Relaxed surfaces of SrBaI4 (P212121)

Miller indices refer to the conventional cell with roughly a = 15.5 Å, b = 8.4 Å, c = 8.1 Å. A slab's termination, or an adsorbate's site, needn't be the most stable one. Unless it was free, the lattice is the bulk crystal's, which may come from another functional.

A (211) slab (12 Ba, 48 I and 12 Sr atoms), relaxed in r2SCAN+rVV10 with the first 24 atoms held:
72
Lattice="11.6823 0 0 -0.6771 19.2616 0 0 0 29.4189" pbc="T T F"
I 6.583 17.028 12.541
I 5.183 5.137 13.136
I 4.085 0.456 13.16
I 2.732 14.745 13.165
I 10.01 9.99 13.288
I 10.045 1.483 13.783
I 9.959 14.002 13.848
I 4.05 10.864 14.111
Sr 0.906 12.056 14.223
Ba 6.722 2.374 14.471
Ba 9.403 17.3 14.479
Sr 3.693 7.529 14.845
Ba 7.373 11.764 14.787
Sr 1.507 1.908 14.902
Sr 4.222 17.031 15.014
Ba 10.195 7.085 15.247
I 1.333 5.144 15.501
I 6.954 8.357 15.481
I 0.961 17.864 15.643
I 1.099 9.254 16.181
I 5.849 14.441 16.234
I 6.816 18.779 16.32
I 8.246 4.483 16.665
I 4.136 2.066 16.878
I 0.993 1.822 7.966
I 9.411 4.209 8.407
I 8.112 18.238 8.531
I 10.983 8.66 8.588
I 4.05 13.522 8.624
I 4.107 4.93 8.881
I 9.62 14.095 8.965
I 3.724 17.507 9.261
Ba 0.61 5.676 9.638
Sr 6.566 15.643 9.621
Ba 3.736 1.58 9.891
Ba 1.216 15.269 10.086
Sr 10.318 1.328 10.2
I 6.863 8.708 10.179
Sr 9.424 10.971 10.177
Sr 7.038 5.379 10.356
Ba 4.091 10.686 10.641
I 0.883 11.897 10.877
I 7.07 2.106 10.954
I 6.798 12.679 11.492
I -0.344 17.959 11.513
I 1.319 3.117 11.799
I 2.235 7.931 11.87
I 9.717 5.692 12.211
I 1.19 13.404 17.163
I 11.428 1.703 17.803
I 9.68 16.154 17.753
I 4.314 6.503 17.948
I 8.677 11.171 17.917
I 3.989 17.228 18.558
I 10.138 7.33 18.746
Sr 6.993 8.295 18.783
Ba 3.938 13.852 19.22
Ba 0.631 18.197 19.282
I 4.54 10.39 19.4
Sr 9.795 4.006 19.501
Ba 1.684 8.291 19.477
Sr 7.278 17.678 19.47
Sr 10.404 13.483 19.55
Ba 4.492 3.525 19.93
I 7.46 1.704 20.021
I 7.128 14.493 20.548
I 1.245 5.005 20.573
I 7.12 5.763 20.921
I 0.215 10.931 20.907
I 1.186 15.135 20.96
I 3.033 0.941 21.375
I 9.699 18.239 21.437

A (100) slab (4 Ba, 16 I and 4 Sr atoms), relaxed in r2SCAN+rVV10:
24
Lattice="8.0177 0 0 0 8.4966 0 0 0 29.6908" pbc="T T F"
I 6.728 7.225 7.914
I 2.874 4.948 8.048
Ba 1.758 7.831 9.322
Sr 5.703 4.733 9.648
I 7.987 2.253 10.346
I 4.07 1.82 10.416
I 7.905 6.174 11.752
I 3.938 6.573 11.774
Sr 6.226 0.428 12.651
Ba 2.172 3.718 12.689
I 5.492 3.347 13.941
I 1.273 0.751 14.098
I 5.281 7.746 15.593
I 1.483 5.149 15.75
Ba 6.181 4.779 17.001
Sr 2.217 8.069 17.04
I 7.946 1.924 17.917
I 3.896 2.322 17.939
I 3.978 6.244 19.345
I 0.061 6.677 19.275
Sr 1.695 3.764 20.043
Ba 5.767 0.665 20.369
I 6.883 3.549 21.643
I 2.719 1.271 21.777

A (211) slab (12 Ba, 48 I and 12 Sr atoms), relaxed in r2SCAN+rVV10 with the first 26 atoms held:
72
Lattice="11.6823 0 0 -0.6771 19.2616 0 0 0 29.5092" pbc="T T F"
I 7.569 11.544 12.327
I 3.459 9.128 12.541
I 1.08 1.297 12.845
I 10.686 8.667 13.439
I 9.588 3.987 13.464
I 8.235 18.276 13.468
I 3.83 13.52 13.592
I 3.865 5.013 14.087
I 3.78 17.533 14.151
I 9.553 14.394 14.415
Sr 6.408 15.586 14.526
Ba 3.9 1.569 14.782
Ba 0.542 5.905 14.774
Sr 9.196 11.06 15.148
Ba 1.194 15.295 15.09
Sr 7.01 5.439 15.206
Sr 10.402 1.3 15.318
Ba 4.015 10.616 15.551
I 6.835 8.675 15.805
I 0.774 11.888 15.784
I 7.141 2.134 15.946
I 6.602 12.785 16.485
I -0.331 17.972 16.538
I 1.313 3.048 16.624
I 2.066 8.014 16.968
I 9.638 5.597 17.182
I 6.666 4.438 8.327
I 7.935 12.234 8.255
I 3.655 7.572 8.687
I 2.56 2.464 8.906
I 9.459 17.087 8.875
I 3.594 11.699 9.041
I 9.799 8.432 9.153
I 3.326 17.565 9.258
I 9.915 1.76 9.754
Ba 6.324 9.608 9.79
Sr 0.315 19.117 9.905
Ba 9.363 5.165 10.152
Sr 1.155 9.133 10.336
Ba 6.67 18.793 10.294
Sr 4.251 4.79 10.447
Sr 2.982 14.479 10.54
Ba 9.358 14.062 10.645
I 6.217 15.442 11.185
I 0.999 5.79 11.268
I 0.432 12.227 11.434
I 0.456 16.257 11.84
I 5.78 2.103 11.967
I 6.83 6.684 11.98
I 6.614 17.238 17.374
I 5.236 5.225 18.166
I 9.888 9.93 18.259
I 2.556 14.686 18.303
I 4.206 0.757 18.383
I 10.072 1.294 18.81
Sr 0.894 11.704 19.006
I 4.052 10.885 19.134
Ba 7.034 2.609 19.392
Sr 1.431 1.862 19.609
Ba 9.213 17.134 19.569
Sr 3.694 7.604 19.748
Ba 7.331 11.775 19.68
Sr 4.271 17.069 19.705
I 10.24 13.798 19.839
Ba 10.136 6.994 20.209
I 1.539 5.032 20.567
I 6.865 8.479 20.864
I 6.375 14.832 20.915
I 0.811 18.092 20.872
I 1.041 9.176 21.242
I 6.498 18.928 21.295
I 8.662 4.405 21.721

A (101) slab (8 Ba, 32 I and 8 Sr atoms), relaxed in r2SCAN+rVV10 with the first 20 atoms held:
48
Lattice="8.4966 0 0 0 17.2995 0 0 0 28.9042" pbc="T T F"
Ba 3.752 4.223 11.871
I 1.986 10.008 12.404
I 1.915 1.289 12.476
I 5.183 7.214 12.64
I 6.51 2.367 12.931
I 6.581 10.997 13.029
I 3.493 13.853 12.997
I 7.562 15.391 13.543
Sr 4.637 16.901 13.51
Sr 8.108 8.047 13.9
Sr 3.86 11.11 15.005
Sr 0.389 2.256 15.395
I 3.314 3.766 15.361
I 7.741 5.304 15.907
I 2.333 8.161 15.875
I 2.262 16.791 15.973
I 0.934 11.943 16.264
I 6.164 0.569 16.428
I 6.234 9.149 16.501
Ba 8 14.935 17.033
I 2.112 3.11 8.732
I 2.284 11.736 8.716
I 3.357 6.972 8.846
I 6.432 12.614 8.945
Sr 0.375 5.864 9.014
I 6.208 4.03 9.072
I 0.952 15.622 9.304
I 7.834 8.796 9.412
Sr 3.883 14.307 9.646
Ba 8.066 1.352 10.041
Ba 4.714 9.712 10.207
I 4.969 17.205 10.151
Ba 0.316 12.892 11.394
I 0.639 5.473 12.207
I 4.887 13.684 16.697
Ba 4.565 6.266 17.51
Ba 0.466 9.446 18.697
I 0.72 1.952 18.753
Ba 3.817 0.506 18.864
Sr 8.131 4.851 19.259
I 3.586 10.362 19.492
I 5.2 3.535 19.6
I 1.96 15.127 19.832
Sr 4.623 13.293 19.89
I 2.183 6.543 19.959
I 7.605 12.186 20.058
I 6.532 7.422 20.189
I 6.361 16.047 20.172

A (210) slab (8 Ba, 32 I and 8 Sr atoms), relaxed in r2SCAN+rVV10 with the first 20 atoms held:
48
Lattice="8.0177 0 0 0 22.8858 0 0 0 25.5031" pbc="T T F"
Sr 1.784 6.92 10.843
Ba 2.2 18.209 10.853
Ba 1.809 0.785 11.14
Sr 2.225 12.235 11.294
I 5.504 17.072 11.46
I 7.931 20.754 11.632
I 6.752 5.642 11.711
I 4.019 9.382 11.659
I 3.999 21.03 11.844
I 0.086 9.621 11.912
I 4.095 1.822 13.591
I 8.008 13.299 13.66
I 0.01 2.061 13.844
I 2.743 5.801 13.792
I 3.922 13.575 13.871
I 1.495 17.257 14.043
Sr 6.233 22.094 14.209
Ba 5.818 10.658 14.363
Sr 5.793 4.523 14.66
Ba 6.209 16.12 14.651
I 4.054 18.143 7.845
I 0 6.895 7.989
I 0.039 18.747 8.077
I 2.947 22.396 8.145
I 3.938 7.326 8.201
I 1.313 11.131 8.339
Sr 6.374 15.987 8.662
Ba 5.742 4.474 8.77
Ba 6.277 9.746 8.99
Sr 5.689 20.89 9.039
I 6.737 1.215 9.446
I 5.161 13.029 9.573
I 2.534 3.854 9.85
I 1.247 15.077 9.897
I 5.255 19.252 15.606
I 6.542 7.589 15.653
I 1.152 21.299 15.931
I 2.728 10.228 16.057
Ba 2.268 1.697 16.514
Sr 1.68 13.438 16.464
Ba 1.733 6.969 16.733
Sr 2.365 18.342 16.842
I 5.321 0.312 17.164
I 7.946 4.117 17.302
I 6.955 11.933 17.358
I 4.048 15.581 17.426
I 4.009 4.548 17.514
I 0.045 16.186 17.659

A (110) slab (8 Ba, 32 I and 8 Sr atoms), relaxed in r2SCAN+rVV10 with the first 20 atoms held:
48
Lattice="8.0177 0 0 0 17.5266 0 0 0 29.8198" pbc="T T F"
Sr 6.233 12.185 12.336
I 4.095 14.858 12.601
I 5.275 9.06 12.76
I 0.01 15.002 12.918
I 4.019 5.11 13.228
I 1.266 11.051 13.385
I 0.086 5.253 13.545
Sr 2.225 7.926 13.809
I 2.743 1.03 14.082
Sr 5.793 17.066 14.488
Ba 2.2 13.72 15.331
I 5.504 12.447 15.536
Ba 5.818 5.438 16.2
I 6.523 2.114 16.406
I 8.008 8.164 16.392
I 3.922 8.357 16.682
I 7.931 15.874 16.895
I 2.514 4.59 17.171
I 3.999 16.066 17.185
Ba 1.809 1.266 17.377
I 7.221 15.943 8.012
I 5.59 8.364 8.201
I 0.068 3.909 8.883
Ba 5.912 1.339 8.953
I 3.979 4.163 9.177
I 4.57 12.934 9.327
I 0.203 11.7 9.565
Ba 3.161 9.99 9.727
I 2.717 0.426 9.797
Ba 1.711 14.742 9.937
Ba 6.205 6.194 10.688
I 1.513 7.325 10.651
Sr 1.873 3.115 11.548
I 6.872 1.548 12.163
I 1.383 11.669 17.836
Ba 6.118 10.46 18.354
Sr 1.798 7.331 19.226
I 6.677 5.95 19.462
Sr 6.242 16.238 19.731
Sr 4.961 3.405 20.237
I 5.025 13.23 20.178
I 7.704 1.603 20.307
I 3.567 0.578 20.473
I 3.971 9.259 20.77
Sr 2.109 11.967 20.907
I 7.999 9.517 21.103
I 0.768 14.854 21.246
I 2.614 5.122 21.46

A (111) slab (8 Ba, 32 I and 8 Sr atoms), relaxed in r2SCAN+rVV10 with the first 21 atoms held:
48
Lattice="11.6823 0 0 5.5026 16.4011 0 0 0 27.0395" pbc="T T F"
I 7.569 8.989 11.47
I 15.462 15.249 11.525
Sr 4.222 2.083 11.787
I 3.83 11.242 12.124
I 12.644 3.06 12.153
I 3.459 6.731 12.358
Sr 6.408 13.488 12.435
I 6.816 4.129 12.545
I 9.553 12.313 12.666
Ba 12.876 13.368 13.059
I 10.686 6.544 13.35
I 11.352 16.345 13.689
Sr 9.196 9.323 14.313
I 9.588 2.062 14.698
I 12.457 10.297 14.688
Ba 4.015 9.01 14.824
I 6.583 15.708 14.866
I 3.865 3.223 15.005
I 6.602 11.355 15.106
Ba 12.224 4.272 15.413
I 6.835 7.221 15.617
I 4.755 8.44 7.781
Sr 14.929 10.927 9.029
I 3.334 4.25 9.125
I 6.279 12.415 9.086
I 9.543 5.135 9.314
I 12.175 8.971 9.383
I 12.409 13.048 9.45
I 6.522 1.475 9.492
Ba 9.465 11.195 9.516
Ba 6.071 6.152 9.928
Sr 12.52 5.92 10.605
I 8.194 15.72 10.815
Ba 9.297 2.184 11.209
Sr 7.186 3.945 15.906
I 14.204 13.788 16.188
Ba 3.895 0.238 16.645
I 13.809 6.96 16.73
Sr 10.371 0.097 17.198
I 9.678 4.895 17.639
I 9.758 9.498 17.71
Sr 12.514 11.339 17.694
I 7.042 1.229 17.853
I 1.223 2.001 18.043
I 10.097 13.566 18.127
I 3.894 10.34 18.28
Ba 7.102 11.685 18.391
I 5.622 14.498 19.332

A (301) slab (12 Ba, 48 I and 12 Sr atoms), relaxed in r2SCAN+rVV10 with the first 26 atoms held:
72
Lattice="8.4966 0 0 0 28.5226 0 0 0 28.8209" pbc="T T F"
I 7.562 21.444 12.209
I 3.314 3.698 12.303
I 1.986 10.583 12.848
I 0.934 17.099 12.85
Sr 4.637 22.77 12.932
I 1.915 24.748 12.876
Sr 8.108 8.138 13.169
I 7.741 4.759 13.543
Ba 0.496 13.662 13.604
I 6.51 25.456 13.808
Ba 3.752 27.593 13.814
I 6.581 11.129 13.883
I 5.004 17.775 14.337
I 0.756 0.605 14.484
I 2.333 7.252 14.938
Ba 8 19.31 15.007
I 2.262 21.447 15.013
Ba 4.745 4.719 15.217
I 3.493 13.621 15.278
Sr 3.86 10.243 15.652
I 6.164 22.155 15.945
Sr 0.389 24.133 15.889
I 5.183 1.281 15.97
I 6.234 7.797 15.973
I 7.562 14.683 16.518
I 3.314 25.459 16.612
I 7.059 27.981 7.906
I 2.137 3.093 8.322
I 0.741 23.575 8.341
I 1.985 17.472 8.41
I 7.038 12.629 8.541
Sr 4.698 1.129 9.132
I 6.25 18.071 9.134
I 6.581 3.835 9.222
Ba 0.387 20.473 9.316
Sr 8.142 15.532 9.53
Ba 3.771 5.721 9.67
I 4.898 24.396 10.106
I 0.904 7.3 10.317
Ba 7.883 25.809 10.513
I 2.364 14.034 10.597
I 2.156 28.226 10.669
Ba 4.857 11.693 10.955
I 3.305 20.436 11.035
Sr 0.366 2.45 11.332
Sr 3.854 17.26 11.292
I 5.312 8.257 11.366
I 6.266 0.497 11.868
I 6.124 14.744 11.99
I 1.875 3.636 16.83
I 2.018 17.884 16.952
Sr 8.102 1.121 17.528
I 1.064 10.124 17.455
Sr 4.614 15.931 17.488
I 7.554 26.468 17.786
Ba 0.608 6.688 17.866
I 6.612 4.347 18.224
I 6.404 18.678 18.152
Ba 3.635 21.094 18.308
I 5.152 11.081 18.504
I 0.649 22.507 18.715
Ba 8.019 12.659 19.151
Sr 3.894 2.849 19.291
Ba 4.635 26.43 19.505
I 2.333 14.546 19.598
I 2.001 0.309 19.687
Sr 0.45 17.251 19.689
I 2.79 5.752 20.279
I 6.233 0.908 20.411
I 6.385 15.287 20.499
I 4.989 23.328 20.48
I 2.811 18.923 20.915

A (011) slab (8 Ba, 32 I and 8 Sr atoms), relaxed in r2SCAN+rVV10 with the first 14 atoms held:
48
Lattice="11.6823 0 0 0 15.3294 0 0 0 27.8751" pbc="T T F"
I 4.457 10.6 12.034
I 1.333 4.552 12.882
Sr 7.085 9.278 13.511
I 10.045 0.597 13.731
Ba 6.722 1.723 13.739
I 0.346 12.394 13.667
I 4.085 14.733 13.857
I 4.507 7.068 14.018
I 10.23 8.262 14.144
Ba 1.871 9.387 14.136
I 8.246 4.73 14.208
Sr 1.507 1.613 14.364
I 7.26 12.216 14.993
I 4.136 2.935 15.841
I 4.256 0.272 7.749
I 9.475 14.958 7.716
Ba 0.817 1.337 8.085
I 2.111 4.458 8.41
I 1.037 12.854 8.771
Sr 7.087 1.481 8.873
I 9.725 3.206 9.655
Ba 3.768 13.596 10.631
I 6.886 7.046 10.764
I 1.271 8.185 10.836
I 5.145 2.982 11.019
Sr 3.653 5.925 10.954
Sr 10.378 13.531 11.03
I 8.886 10.703 11.068
I 1.316 0.636 11.24
I 7.138 14.568 11.164
Ba 10.203 6.115 11.476
Ba 10.071 13.78 16.399
I 7.277 8.301 16.635
I 1.455 6.903 16.711
I 11.389 3.039 16.807
Sr 9.897 5.867 16.845
I 3.447 10.647 16.856
Sr 4.94 13.589 16.921
I 7.322 0.52 17.039
I 1.706 14.71 17.111
Ba 4.825 5.931 17.244
I 10.55 10.871 18.22
Sr 1.505 9.146 19.002
I 7.556 5.189 19.104
I 6.481 12.122 19.465
Ba 7.776 9.002 19.79
I 4.337 7.937 20.126
I 10.8 7.293 20.159

A (310) slab (12 Ba, 48 I and 12 Sr atoms), relaxed in r2SCAN+rVV10 with the first 38 atoms held:
72
Lattice="8.0177 0 0 0 29.7443 0 0 0 31.3039" pbc="T T F"
I 5.504 23.79 12.212
I 2.743 5.893 12.279
I 4.095 1.949 12.843
I 0.01 2.232 13.046
Sr 2.225 19.011 12.975
I 2.514 10.519 13.175
Sr 5.793 4.805 13.375
Sr 1.784 13.708 13.55
I 6.523 7.993 13.75
I 4.019 16.281 13.879
Sr 6.233 29.246 13.95
I 0.086 16.564 14.082
I 6.752 12.62 14.646
I 1.495 24.467 14.713
Ba 1.809 7.744 15.015
I 8.008 20.508 15.093
I 3.922 20.82 15.248
I 1.266 28.788 15.425
Ba 6.209 23.467 15.526
Ba 2.2 2.327 15.778
I 5.275 26.751 15.879
I 7.931 4.974 16.056
I 3.999 5.286 16.211
Ba 5.818 18.05 16.289
I 5.504 1.327 16.591
I 2.743 13.174 16.658
I 4.095 9.23 17.222
I 0.01 9.513 17.425
Sr 2.225 26.292 17.354
I 2.514 17.801 17.554
Sr 5.793 12.086 17.754
Sr 1.784 20.989 17.929
I 6.523 15.275 18.129
Sr 6.233 6.783 18.329
I 4.019 23.562 18.258
I 0.086 23.845 18.461
I 6.752 19.901 19.025
I 1.495 2.004 19.092
I 2.806 27.886 8.221
I 4.062 23.937 8.411
I 8.012 24.685 8.532
I 6.683 0.306 9.189
Sr 5.713 26.925 9.357
Sr 6.376 22.106 9.71
I 1.323 17.323 10.296
Ba 1.76 0.175 10.661
I 8.015 13.106 10.748
I 3.928 13.59 10.876
I 1.261 21.503 11.076
Ba 6.282 16.108 11.196
I 5.17 19.415 11.201
Ba 2.194 24.785 11.221
I 7.91 27.27 11.893
Ba 5.722 10.932 11.997
I 3.947 27.663 12.129
I 7.956 27.875 19.175
Ba 1.713 14.862 19.307
I 3.901 28.269 19.411
Ba 6.203 1.009 20.083
I 1.161 6.379 20.103
Ba 2.273 9.686 20.108
I 5.269 4.291 20.228
I 7.937 12.204 20.428
I 4.007 12.688 20.556
Ba 5.769 25.619 20.642
I 5.331 8.471 21.008
Sr 2.368 3.688 21.594
Sr 1.704 28.613 21.947
I 2.674 25.488 22.115
I 4.003 1.109 22.772
I 0.053 1.857 22.893
I 6.815 27.652 23.083

A (201) slab (8 Ba, 32 I and 8 Sr atoms), relaxed in r2SCAN+rVV10 with the first 22 atoms held:
48
Lattice="8.4966 0 0 0 22.1838 0 0 0 27.4734" pbc="T T F"
I 2.333 13.64 11.86
I 1.915 2.423 11.98
Sr 3.86 16.712 11.98
I 7.562 21.236 11.967
Ba 3.752 5.396 12.347
Sr 4.637 0.493 12.419
Ba 4.745 11.209 12.627
I 0.756 7.031 12.707
I 6.51 3.298 12.756
I 6.234 14.376 12.77
I 0.934 17.098 13.44
I 5.183 7.983 14.033
I 1.986 10.706 14.704
I 2.262 21.784 14.717
Ba 0.496 13.872 14.847
I 5.004 18.05 14.767
Sr 0.389 2.404 15.055
Ba 8 19.686 15.127
I 6.164 0.475 15.494
I 3.314 3.845 15.506
Sr 8.108 8.369 15.493
I 6.581 11.442 15.613
I 0.702 0.322 7.924
I 1.977 5.48 9.038
I 2.046 16.464 8.992
I 4.973 1.491 9.345
Ba 0.465 19.596 9.442
Ba 7.938 3.061 9.59
I 6.178 6.25 9.731
I 6.337 17.128 9.666
Sr 0.324 8.129 9.784
I 3.163 9.637 10.131
Sr 8.212 14.572 10.19
I 7.443 11.267 10.278
I 3.421 19.852 11.093
I 7.669 5.229 16.381
I 3.194 13.815 17.195
Sr 3.964 10.51 17.283
I 7.411 15.445 17.343
Sr 4.573 16.952 17.69
I 1.929 18.832 17.742
I 2.089 7.953 17.807
Ba 3.689 22.02 17.883
Ba 4.713 5.485 18.031
I 0.725 1.406 18.128
I 6.225 19.602 18.436
I 6.294 8.618 18.481
I 4.95 2.576 19.55
